Relaxed structures from a DFT study of H2O adsorbed on Rh(111) precovered with 11.9 O per nm²

They can include metastable forms and reference structures, such as a clean host or a free molecule. Learned potentials proposed many of the starting structures, and made any amorphous part.

A slab (H2O13Rh64), relaxed in rev-vdW-DF2 with the first 32 atoms held:
79
Lattice="10.7803 0 0 -5.3901 9.336 0 0 0 22.5" pbc="T T F"
Rh 0 1.556 6
Rh 2.695 1.556 6
Rh 5.39 1.556 6
Rh 8.085 1.556 6
Rh -1.347 3.89 6
Rh 1.347 3.89 6
Rh 4.043 3.89 6
Rh 6.738 3.89 6
Rh -2.695 6.224 6
Rh 0 6.224 6
Rh 2.695 6.224 6
Rh 5.39 6.224 6
Rh -4.043 8.558 6
Rh -1.348 8.558 6
Rh 1.348 8.558 6
Rh 4.043 8.558 6
Rh 1.347 0.778 8.2
Rh 4.043 0.778 8.2
Rh 6.738 0.778 8.2
Rh 9.433 0.778 8.2
Rh 0 3.112 8.2
Rh 2.695 3.112 8.2
Rh 5.39 3.112 8.2
Rh 8.085 3.112 8.2
Rh -1.347 5.446 8.2
Rh 1.347 5.446 8.2
Rh 4.043 5.446 8.2
Rh 6.738 5.446 8.2
Rh -2.695 7.78 8.2
Rh 0 7.78 8.2
Rh 2.695 7.78 8.2
Rh 5.39 7.78 8.2
Rh 5.391 4.664 10.34
Rh -1.342 6.994 10.344
Rh 1.342 6.993 10.345
Rh 0.003 0.001 10.377
Rh 2.699 0.002 10.379
Rh 8.086 0 10.386
Rh -1.337 2.34 10.374
Rh 1.336 2.341 10.373
Rh 4.032 2.333 10.37
Rh 6.744 2.326 10.375
Rh -2.69 4.671 10.392
Rh 0.003 4.666 10.431
Rh 2.691 4.67 10.388
Rh -4.041 6.997 10.383
Rh 4.044 6.998 10.382
Rh 0 9.331 10.375
Rh 5.38 1.538 12.553
Rh 2.749 1.556 12.581
Rh 8.011 1.569 12.602
Rh 4.112 3.9 12.583
Rh 6.66 3.9 12.592
Rh 5.387 6.141 12.602
Rh -2.703 6.231 12.607
Rh 2.698 6.238 12.615
Rh -1.338 8.616 12.593
Rh 1.33 8.623 12.61
Rh -0.009 1.571 12.749
Rh -4.055 8.544 12.682
Rh 4.039 8.548 12.682
Rh -1.405 3.9 12.79
Rh 1.397 3.895 12.784
Rh -0.003 6.268 12.924
O 1.449 0.783 13.849
O 5.385 7.666 13.84
O -2.661 7.797 13.816
O 2.655 7.798 13.827
O 9.32 0.786 13.853
O -0.002 3.123 13.922
O 2.888 3.059 13.874
O 7.899 3.083 13.867
O 5.375 4.653 13.937
O -1.489 5.474 13.942
O 1.482 5.469 13.939
O -0.009 8.011 13.924
O 5.299 1.549 14.784
H 5.221 0.618 15.081
H 4.474 2.005 15.059

A slab (H2O13Rh64), relaxed in rev-vdW-DF2 with the first 32 atoms held:
79
Lattice="10.7803 0 0 -5.3901 9.336 0 0 0 22.5" pbc="T T F"
Rh 0 1.556 6
Rh 2.695 1.556 6
Rh 5.39 1.556 6
Rh 8.085 1.556 6
Rh -1.347 3.89 6
Rh 1.347 3.89 6
Rh 4.043 3.89 6
Rh 6.738 3.89 6
Rh -2.695 6.224 6
Rh 0 6.224 6
Rh 2.695 6.224 6
Rh 5.39 6.224 6
Rh -4.043 8.558 6
Rh -1.348 8.558 6
Rh 1.348 8.558 6
Rh 4.043 8.558 6
Rh 1.347 0.778 8.2
Rh 4.043 0.778 8.2
Rh 6.738 0.778 8.2
Rh 9.433 0.778 8.2
Rh 0 3.112 8.2
Rh 2.695 3.112 8.2
Rh 5.39 3.112 8.2
Rh 8.085 3.112 8.2
Rh -1.347 5.446 8.2
Rh 1.347 5.446 8.2
Rh 4.043 5.446 8.2
Rh 6.738 5.446 8.2
Rh -2.695 7.78 8.2
Rh 0 7.78 8.2
Rh 2.695 7.78 8.2
Rh 5.39 7.78 8.2
Rh 4.044 2.337 10.316
Rh 5.396 0.004 10.369
Rh 10.772 0.001 10.366
Rh -1.347 2.336 10.383
Rh 1.351 2.336 10.379
Rh 6.74 2.337 10.394
Rh 0.001 4.668 10.39
Rh 2.696 4.669 10.385
Rh 5.391 4.668 10.388
Rh 8.087 4.661 10.378
Rh -4.034 7.006 10.365
Rh -1.347 6.998 10.393
Rh 1.351 7.002 10.375
Rh 4.043 7.004 10.363
Rh -2.693 9.333 10.383
Rh 2.706 9.332 10.383
Rh -4.064 8.58 12.542
Rh 0.009 1.494 12.593
Rh 2.683 1.525 12.604
Rh 5.369 1.543 12.644
Rh 8.06 1.507 12.597
Rh 4.041 3.893 12.623
Rh 2.774 6.248 12.587
Rh -2.748 6.3 12.609
Rh 5.355 6.284 12.577
Rh -1.398 8.534 12.631
Rh 1.384 8.609 12.613
Rh 1.329 3.902 12.733
Rh 0.029 6.271 12.716
Rh -1.364 3.871 12.76
Rh 6.724 3.937 12.781
Rh 4.037 8.584 13.002
O 2.704 3.076 13.831
O 3.979 0.722 13.856
O 0.005 2.993 13.873
O 8.065 3.007 13.881
O 5.345 3.098 13.868
O -1.411 5.537 13.86
O 1.445 5.521 13.859
O 6.68 5.606 13.876
O 0.023 7.874 13.852
O 0.218 0.042 13.956
O 7.926 0.107 13.996
O 4.061 6.843 13.972
O -2.927 7.932 15.392
H -2.531 7.081 15.653
H -2.274 8.606 15.651

A slab (H2O13Rh64), relaxed in rev-vdW-DF2 with the first 32 atoms held:
79
Lattice="10.7803 0 0 -5.3901 9.336 0 0 0 22.5" pbc="T T F"
Rh 0 1.556 6
Rh 2.695 1.556 6
Rh 5.39 1.556 6
Rh 8.085 1.556 6
Rh -1.347 3.89 6
Rh 1.347 3.89 6
Rh 4.043 3.89 6
Rh 6.738 3.89 6
Rh -2.695 6.224 6
Rh 0 6.224 6
Rh 2.695 6.224 6
Rh 5.39 6.224 6
Rh -4.043 8.558 6
Rh -1.348 8.558 6
Rh 1.348 8.558 6
Rh 4.043 8.558 6
Rh 1.347 0.778 8.2
Rh 4.043 0.778 8.2
Rh 6.738 0.778 8.2
Rh 9.433 0.778 8.2
Rh 0 3.112 8.2
Rh 2.695 3.112 8.2
Rh 5.39 3.112 8.2
Rh 8.085 3.112 8.2
Rh -1.347 5.446 8.2
Rh 1.347 5.446 8.2
Rh 4.043 5.446 8.2
Rh 6.738 5.446 8.2
Rh -2.695 7.78 8.2
Rh 0 7.78 8.2
Rh 2.695 7.78 8.2
Rh 5.39 7.78 8.2
Rh 8.081 0.003 10.378
Rh -1.339 2.338 10.372
Rh 1.335 2.33 10.351
Rh 4.039 2.331 10.376
Rh 6.735 2.331 10.386
Rh -2.686 4.674 10.374
Rh 0.005 4.667 10.421
Rh 2.683 4.673 10.367
Rh 5.395 4.659 10.374
Rh -1.358 6.991 10.352
Rh 1.348 6.984 10.366
Rh 4.052 7.006 10.364
Rh 6.737 6.999 10.388
Rh -2.691 9.333 10.375
Rh -0.002 9.328 10.375
Rh 5.389 9.333 10.387
Rh 2.743 1.56 12.588
Rh 5.385 1.561 12.576
Rh 8.014 1.552 12.591
Rh 6.688 3.846 12.593
Rh 4.068 3.858 12.566
Rh 2.623 6.192 12.632
Rh -1.324 8.611 12.589
Rh 1.323 8.61 12.566
Rh 1.389 3.929 12.661
Rh 5.362 6.209 12.7
Rh 0.047 6.255 12.67
Rh -4.039 8.571 12.689
Rh 4.003 8.556 12.703
Rh -0.002 1.586 12.789
Rh -1.376 3.884 12.788
Rh -2.675 6.223 12.791
O 3.976 5.372 13.833
O 2.588 7.77 13.835
O 1.454 0.799 13.864
O 9.304 0.798 13.867
O 7.94 3.038 13.87
O 2.813 3.07 13.862
O 0.071 3.186 13.911
O 6.684 5.34 13.866
O -1.255 5.482 13.915
O 5.378 7.782 13.86
O -2.631 7.877 13.862
O 0.015 7.914 13.866
O 5.274 1.496 14.805
H 5.226 0.556 15.083
H 4.433 1.916 15.083

A slab (H2O13Rh64), relaxed in rev-vdW-DF2 with the first 32 atoms held:
79
Lattice="10.7803 0 0 -5.3901 9.336 0 0 0 22.5" pbc="T T F"
Rh 0 1.556 6
Rh 2.695 1.556 6
Rh 5.39 1.556 6
Rh 8.085 1.556 6
Rh -1.347 3.89 6
Rh 1.347 3.89 6
Rh 4.043 3.89 6
Rh 6.738 3.89 6
Rh -2.695 6.224 6
Rh 0 6.224 6
Rh 2.695 6.224 6
Rh 5.39 6.224 6
Rh -4.043 8.558 6
Rh -1.348 8.558 6
Rh 1.348 8.558 6
Rh 4.043 8.558 6
Rh 1.347 0.778 8.2
Rh 4.043 0.778 8.2
Rh 6.738 0.778 8.2
Rh 9.433 0.778 8.2
Rh 0 3.112 8.2
Rh 2.695 3.112 8.2
Rh 5.39 3.112 8.2
Rh 8.085 3.112 8.2
Rh -1.347 5.446 8.2
Rh 1.347 5.446 8.2
Rh 4.043 5.446 8.2
Rh 6.738 5.446 8.2
Rh -2.695 7.78 8.2
Rh 0 7.78 8.2
Rh 2.695 7.78 8.2
Rh 5.39 7.78 8.2
Rh 1.354 2.33 10.348
Rh 4.049 6.998 10.348
Rh 10.77 0.006 10.375
Rh -1.341 2.326 10.388
Rh 4.052 2.333 10.387
Rh 6.726 2.341 10.372
Rh -2.688 4.666 10.351
Rh 0.01 4.667 10.388
Rh 2.683 4.675 10.373
Rh 5.396 4.66 10.387
Rh -4.032 7 10.388
Rh -1.359 7.009 10.372
Rh 1.354 6.995 10.387
Rh -2.688 9.328 10.386
Rh 0.005 9.331 10.35
Rh 2.704 9.334 10.386
Rh -0.044 1.54 12.637
Rh 8.11 1.543 12.608
Rh 5.387 1.604 12.634
Rh 1.341 3.936 12.638
Rh 4.066 3.877 12.607
Rh 6.696 3.872 12.636
Rh 0.024 6.21 12.607
Rh 2.652 6.208 12.639
Rh -2.703 6.271 12.644
Rh -4.019 8.543 12.604
Rh -1.391 8.541 12.634
Rh 4.034 8.604 12.636
Rh 2.672 1.571 12.718
Rh -1.372 3.904 12.72
Rh 5.366 6.238 12.724
Rh 1.325 8.572 12.716
O 1.3 0.734 13.857
O 4.066 0.776 13.855
O 6.756 0.842 13.853
O 0.016 3.102 13.855
O 8.039 3.064 13.854
O 2.712 3.175 13.854
O 3.995 5.398 13.855
O 6.752 5.427 13.852
O -1.326 5.509 13.854
O -0.045 7.734 13.856
O 2.711 7.772 13.856
O 5.403 7.848 13.851
O -2.726 7.831 15.49
H -3.124 8.686 15.729
H -1.798 7.897 15.776

A slab (H2O13Rh64), relaxed in rev-vdW-DF2 with the first 32 atoms held:
79
Lattice="10.7803 0 0 -5.3901 9.336 0 0 0 22.5" pbc="T T F"
Rh 0 1.556 6
Rh 2.695 1.556 6
Rh 5.39 1.556 6
Rh 8.085 1.556 6
Rh -1.347 3.89 6
Rh 1.347 3.89 6
Rh 4.043 3.89 6
Rh 6.738 3.89 6
Rh -2.695 6.224 6
Rh 0 6.224 6
Rh 2.695 6.224 6
Rh 5.39 6.224 6
Rh -4.043 8.558 6
Rh -1.348 8.558 6
Rh 1.348 8.558 6
Rh 4.043 8.558 6
Rh 1.347 0.778 8.2
Rh 4.043 0.778 8.2
Rh 6.738 0.778 8.2
Rh 9.433 0.778 8.2
Rh 0 3.112 8.2
Rh 2.695 3.112 8.2
Rh 5.39 3.112 8.2
Rh 8.085 3.112 8.2
Rh -1.347 5.446 8.2
Rh 1.347 5.446 8.2
Rh 4.043 5.446 8.2
Rh 6.738 5.446 8.2
Rh -2.695 7.78 8.2
Rh 0 7.78 8.2
Rh 2.695 7.78 8.2
Rh 5.39 7.78 8.2
Rh 0.011 0.005 10.371
Rh 2.687 0.005 10.373
Rh 5.385 0.003 10.378
Rh 8.093 0.003 10.377
Rh -1.336 2.341 10.371
Rh 1.348 2.332 10.429
Rh 4.032 2.338 10.37
Rh 6.74 2.316 10.356
Rh 0 4.656 10.374
Rh 2.694 4.657 10.37
Rh 5.397 4.669 10.375
Rh 8.082 4.67 10.379
Rh -4.039 6.995 10.376
Rh -1.331 7.01 10.359
Rh 1.349 7.001 10.388
Rh 4.03 7.011 10.365
Rh 5.437 1.531 12.582
Rh 8.023 1.53 12.582
Rh 6.73 3.935 12.579
Rh -2.736 6.208 12.581
Rh 5.414 6.208 12.584
Rh -0.005 6.292 12.603
Rh 2.682 6.29 12.602
Rh -1.297 8.526 12.596
Rh 3.975 8.531 12.595
Rh 1.339 8.565 12.575
Rh -1.363 3.899 12.742
Rh 4.039 3.898 12.73
Rh -4.052 8.552 12.729
Rh -0.055 1.532 12.811
Rh 2.73 1.531 12.797
Rh 1.336 3.939 12.803
O 5.467 3.088 13.829
O 7.988 3.088 13.833
O -1.378 5.537 13.838
O 4.055 5.533 13.837
O -2.637 7.724 13.832
O 5.316 7.724 13.834
O 1.342 0.737 13.933
O 4.222 0.679 13.888
O 9.238 0.681 13.895
O -0.043 3.133 13.939
O 2.724 3.131 13.931
O 1.338 5.632 13.878
O 1.335 8.678 14.8
H 0.542 9.191 15.067
H 2.116 9.205 15.072

A slab (O12Rh64), relaxed in rev-vdW-DF2 with the first 32 atoms held:
76
Lattice="10.7803 0 0 -5.3901 9.336 0 0 0 22.5" pbc="T T F"
Rh 0 1.556 6
Rh 2.695 1.556 6
Rh 5.39 1.556 6
Rh 8.085 1.556 6
Rh -1.347 3.89 6
Rh 1.347 3.89 6
Rh 4.043 3.89 6
Rh 6.738 3.89 6
Rh -2.695 6.224 6
Rh 0 6.224 6
Rh 2.695 6.224 6
Rh 5.39 6.224 6
Rh -4.043 8.558 6
Rh -1.348 8.558 6
Rh 1.348 8.558 6
Rh 4.043 8.558 6
Rh 1.347 0.778 8.2
Rh 4.043 0.778 8.2
Rh 6.738 0.778 8.2
Rh 9.433 0.778 8.2
Rh 0 3.112 8.2
Rh 2.695 3.112 8.2
Rh 5.39 3.112 8.2
Rh 8.085 3.112 8.2
Rh -1.347 5.446 8.2
Rh 1.347 5.446 8.2
Rh 4.043 5.446 8.2
Rh 6.738 5.446 8.2
Rh -2.695 7.78 8.2
Rh 0 7.78 8.2
Rh 2.695 7.78 8.2
Rh 5.39 7.78 8.2
Rh 5.392 4.665 10.34
Rh 1.343 6.993 10.348
Rh 0.003 0.001 10.376
Rh 2.698 0.002 10.383
Rh 8.088 0.001 10.387
Rh -1.336 2.34 10.376
Rh 1.336 2.339 10.377
Rh 4.031 2.335 10.364
Rh 6.749 2.331 10.361
Rh -2.691 4.67 10.393
Rh 0.001 4.665 10.426
Rh 2.691 4.669 10.387
Rh -4.041 6.997 10.382
Rh -1.343 6.995 10.351
Rh 4.044 6.997 10.38
Rh 0.001 9.329 10.365
Rh 5.384 1.537 12.491
Rh 2.764 1.562 12.611
Rh 7.999 1.568 12.612
Rh 4.111 3.892 12.6
Rh 6.652 3.892 12.6
Rh 5.386 6.14 12.599
Rh -2.706 6.237 12.608
Rh 2.697 6.239 12.617
Rh -1.336 8.631 12.625
Rh 1.326 8.629 12.628
Rh -0.01 1.573 12.743
Rh -4.05 8.548 12.684
Rh 4.036 8.547 12.682
Rh -1.414 3.897 12.781
Rh 1.395 3.894 12.768
Rh -0.008 6.266 12.897
O 1.442 0.786 13.85
O 9.321 0.787 13.849
O 5.384 7.667 13.835
O -2.664 7.796 13.823
O 2.657 7.796 13.83
O -0.006 3.126 13.911
O 2.867 3.077 13.872
O 7.895 3.081 13.877
O 5.378 4.663 13.939
O -1.486 5.474 13.931
O 1.473 5.469 13.927
O -0.006 7.985 13.915
